Relaxed point defects in KBiO3 (P6322)

Each is one defect in a periodic cell, named by the atoms that it adds and removes. Nearby atoms may have rearranged, and its site needn't be the most stable one. Unless it was free, the lattice is the bulk crystal's, which may come from another functional.

One interstitial K atom (Bi28K29O84, charge +1), relaxed in r2SCAN:
141
Lattice="5.6866 0 -12.2865 2.8433 14.7742 0 14.2164 4.9247 0" pbc="T T T"
K 19.894 4.928 -12.282
K 11.384 3.319 -11.784
K 8.55 8.179 -11.783
K 14.174 8.203 -11.785
K 19.916 8.357 -11.785
K 11.486 13.04 -11.786
K 17.058 13.129 -11.785
K 19.757 17.999 -11.787
O 6.844 5.306 -10.454
O 15.366 10.155 -10.454
O 12.544 11.111 -10.458
O 18.223 11.143 -10.469
O 14.756 13.112 -10.469
O 20.476 13.155 -10.455
O 18.191 15.133 -10.47
O 15.323 16.081 -10.457
O 17.561 18.05 -10.456
O 9.079 3.277 -10.448
O 12.502 5.267 -10.441
O 9.679 6.232 -10.445
O 15.361 6.223 -10.447
O 11.925 8.198 -10.445
O 17.662 8.157 -10.44
O 9.665 10.195 -10.448
O 12.446 15.09 -10.44
O 21.057 16.143 -10.438
O 6.748 1.36 -10.34
O 18.188 5.159 -10.337
O 9.17 13.171 -10.343
Bi 8.523 1.656 -9.198
Bi 8.531 4.936 -9.206
Bi 14.199 4.922 -9.202
Bi 5.691 6.59 -9.221
Bi 11.369 6.568 -9.209
Bi 17.044 6.551 -9.199
Bi 11.376 9.842 -9.207
Bi 17.077 9.835 -9.227
Bi 8.541 11.487 -9.198
Bi 14.231 11.469 -9.222
Bi 14.192 14.759 -9.229
Bi 19.897 14.795 -9.228
Bi 17.028 16.408 -9.224
Bi 8.529 14.773 -9.024
O 7.961 3.29 -7.973
O 15.914 5.245 -7.972
O 10.243 5.253 -7.979
O 7.386 6.258 -7.982
O 13.072 6.252 -7.977
O 10.787 8.202 -7.981
O 16.482 8.201 -7.992
O 7.394 10.175 -7.991
O 13.09 10.175 -7.981
O 18.787 10.177 -8.002
O 10.241 11.164 -7.975
O 15.937 11.167 -8
O 13.632 13.109 -8.003
O 19.313 13.144 -8.001
O 15.918 15.075 -8.006
O 13.077 16.092 -7.993
O 18.747 16.105 -8.005
O 16.47 18.041 -7.982
O 4.505 1.331 -7.902
O 7.975 13.087 -7.896
O 10.271 15.129 -7.9
K 5.696 3.311 -6.607
K 11.355 3.276 -6.634
K 8.519 8.214 -6.62
K 14.219 8.219 -6.634
K 5.668 13.113 -6.621
K 11.392 13.11 -6.594
K 17.055 13.125 -6.626
K 5.68 6.574 -5.67
K 11.345 6.573 -5.678
K 17.061 6.592 -5.662
K 14.217 11.5 -5.668
K 17.057 16.386 -5.686
K 8.542 11.479 -5.648
K 11.373 16.409 -5.646
O 13.655 6.614 -4.381
O 15.878 18.37 -4.38
O 18.798 19.34 -4.378
O 5.099 1.641 -4.292
O 7.381 3.591 -4.301
O 4.554 4.602 -4.305
O 10.226 4.601 -4.311
O 7.953 6.572 -4.31
O 4.541 8.532 -4.31
O 10.239 8.53 -4.292
O 15.923 8.549 -4.311
O 7.408 9.524 -4.302
O 13.094 9.54 -4.292
O 5.107 11.482 -4.306
O 10.795 11.497 -4.277
O 16.473 11.509 -4.301
O 7.391 13.436 -4.294
O 13.079 13.45 -4.276
O 10.242 14.45 -4.28
O 15.923 14.458 -4.292
O 13.63 16.423 -4.295
Bi 14.214 4.925 -3.253
Bi 5.676 3.282 -3.072
Bi 2.843 4.942 -3.075
Bi 8.511 4.921 -3.079
Bi 8.53 8.202 -3.073
Bi 14.231 8.218 -3.085
Bi 5.693 9.837 -3.077
Bi 11.383 9.846 -3.059
Bi 5.68 13.112 -3.083
Bi 17.058 13.139 -3.074
Bi 8.515 14.765 -3.064
Bi 14.213 14.789 -3.059
Bi 14.199 18.07 -3.087
Bi 11.371 13.134 -3.05
O 12.501 4.682 -1.939
O 14.857 6.531 -1.939
O 3.909 13.417 -1.934
O 3.99 3.643 -1.838
O 9.668 3.611 -1.842
O 6.811 4.584 -1.839
O 3.403 6.582 -1.839
O 9.058 6.562 -1.838
O 6.834 8.53 -1.842
O 12.536 8.496 -1.845
O 3.999 9.489 -1.835
O 9.685 9.477 -1.819
O 15.349 9.517 -1.836
O 6.248 11.492 -1.838
O 11.944 11.491 -1.819
O 9.661 13.456 -1.823
O 15.377 13.502 -1.819
O 6.773 14.439 -1.844
O 12.505 14.453 -1.821
O 9.046 16.416 -1.822
O 14.804 16.463 -1.844
K 2.959 1.709 -0.497
K 5.682 6.565 -0.495
K 11.247 6.639 -0.499
K 2.842 11.353 -0.497
K 8.558 11.453 -0.502
K 14.233 11.541 -0.501
K 11.314 16.409 -0.503

One K vacancy (Bi28K27O84, charge -1), loosely relaxed in r2SCAN:
139
Lattice="5.6866 0 -12.2865 2.8433 14.7742 0 14.2164 4.9247 0" pbc="T T T"
K 11.365 3.303 -11.798
K 8.477 8.228 -11.828
K 14.18 8.19 -11.813
K 19.862 8.23 -11.835
K 11.325 13.116 -11.843
K 17.041 13.143 -11.833
K 19.866 18.053 -11.825
O 6.81 1.318 -10.547
O 9.076 3.288 -10.539
O 6.793 5.281 -10.52
O 12.484 5.286 -10.468
O 18.142 5.26 -10.498
O 15.336 6.245 -10.451
O 9.648 6.261 -10.49
O 11.912 8.222 -10.455
O 17.606 8.193 -10.478
O 9.629 10.176 -10.456
O 15.327 10.163 -10.471
O 12.486 11.17 -10.465
O 18.17 11.171 -10.492
O 9.04 13.114 -10.527
O 14.773 13.1 -10.501
O 20.428 13.137 -10.48
O 12.495 15.097 -10.547
O 18.165 15.118 -10.47
O 15.355 16.082 -10.508
O 21.015 16.091 -10.471
O 17.607 18.07 -10.453
Bi 8.523 1.64 -9.311
Bi 8.495 4.922 -9.286
Bi 5.658 6.559 -9.256
Bi 8.505 14.782 -9.316
Bi 14.201 14.759 -9.297
Bi 14.181 4.941 -9.219
Bi 11.336 6.582 -9.237
Bi 17.047 6.571 -9.228
Bi 17.053 9.843 -9.242
Bi 11.342 9.866 -9.218
Bi 8.502 11.504 -9.243
Bi 14.201 11.476 -9.246
Bi 19.871 14.78 -9.236
Bi 17.025 16.428 -9.241
O 7.923 3.269 -8.093
O 7.396 6.285 -8.07
O 10.257 15.024 -8.146
O 13.07 16.083 -8.099
O 4.568 1.322 -8.033
O 10.212 5.243 -8.039
O 15.907 5.259 -7.994
O 13.045 6.28 -8.006
O 10.741 8.215 -8.002
O 16.417 8.204 -8.034
O 7.377 10.19 -8.008
O 13.073 10.162 -8.009
O 18.765 10.158 -8.032
O 10.227 11.237 -8.018
O 15.903 11.168 -8.015
O 13.629 13.122 -8.041
O 19.309 13.125 -8.013
O 7.918 13.152 -8.049
O 15.913 15.075 -8.046
O 18.734 16.119 -8.01
O 16.391 18.059 -8.017
K 11.12 3.206 -6.595
K 8.45 8.207 -6.63
K 14.194 8.203 -6.63
K 17.051 13.121 -6.647
K 5.665 13.16 -6.644
K 11.42 13.307 -6.6
K 6.765 1.928 -6.157
K 5.661 6.326 -5.751
K 11.314 6.559 -5.703
K 17.113 6.707 -5.726
K 8.495 11.525 -5.707
K 14.166 11.483 -5.702
K 16.985 16.443 -5.721
O 5.047 11.504 -4.358
O 10.186 4.673 -4.256
O 7.868 6.575 -4.287
O 13.567 6.582 -4.339
O 4.505 8.484 -4.337
O 10.169 8.532 -4.328
O 15.855 8.541 -4.297
O 13.023 9.53 -4.33
O 7.36 9.555 -4.33
O 10.726 11.52 -4.329
O 16.404 11.494 -4.307
O 13.037 13.41 -4.298
O 7.352 13.467 -4.301
O 10.163 14.509 -4.289
O 15.866 14.466 -4.348
O 13.499 16.437 -4.293
O 15.832 18.384 -4.346
O 18.733 19.41 -4.344
O 4.966 1.652 -4.182
O 7.336 3.583 -4.213
O 4.478 4.607 -4.241
Bi 14.15 4.924 -3.128
Bi 8.463 8.22 -3.092
Bi 14.143 8.207 -3.095
Bi 5.623 9.85 -3.129
Bi 11.306 9.865 -3.104
Bi 5.624 13.139 -3.118
Bi 16.991 13.148 -3.115
Bi 11.307 13.155 -3.1
Bi 14.144 14.792 -3.112
Bi 14.139 18.068 -3.089
Bi 5.613 3.309 -3.014
Bi 2.768 4.939 -3.045
Bi 8.459 4.937 -3.034
Bi 8.466 14.782 -3.015
O 12.459 4.594 -1.872
O 14.72 6.567 -1.88
O 12.435 8.528 -1.876
O 6.758 8.552 -1.87
O 3.907 9.544 -1.897
O 9.595 9.536 -1.869
O 6.19 11.497 -1.893
O 11.882 11.507 -1.874
O 3.912 13.44 -1.904
O 15.297 13.486 -1.881
O 12.447 14.439 -1.852
O 14.744 16.431 -1.871
O 9.636 3.649 -1.8
O 3.915 3.651 -1.778
O 6.752 4.626 -1.783
O 3.315 6.609 -1.836
O 9.03 6.606 -1.831
O 15.256 9.524 -1.844
O 9.619 13.442 -1.832
O 6.743 14.41 -1.826
O 9.018 16.434 -1.775
K 2.786 1.642 -0.536
K 5.604 6.605 -0.5
K 11.323 6.555 -0.511
K 2.785 11.492 -0.521
K 8.454 11.475 -0.506
K 14.162 11.529 -0.524
K 11.338 16.424 -0.516
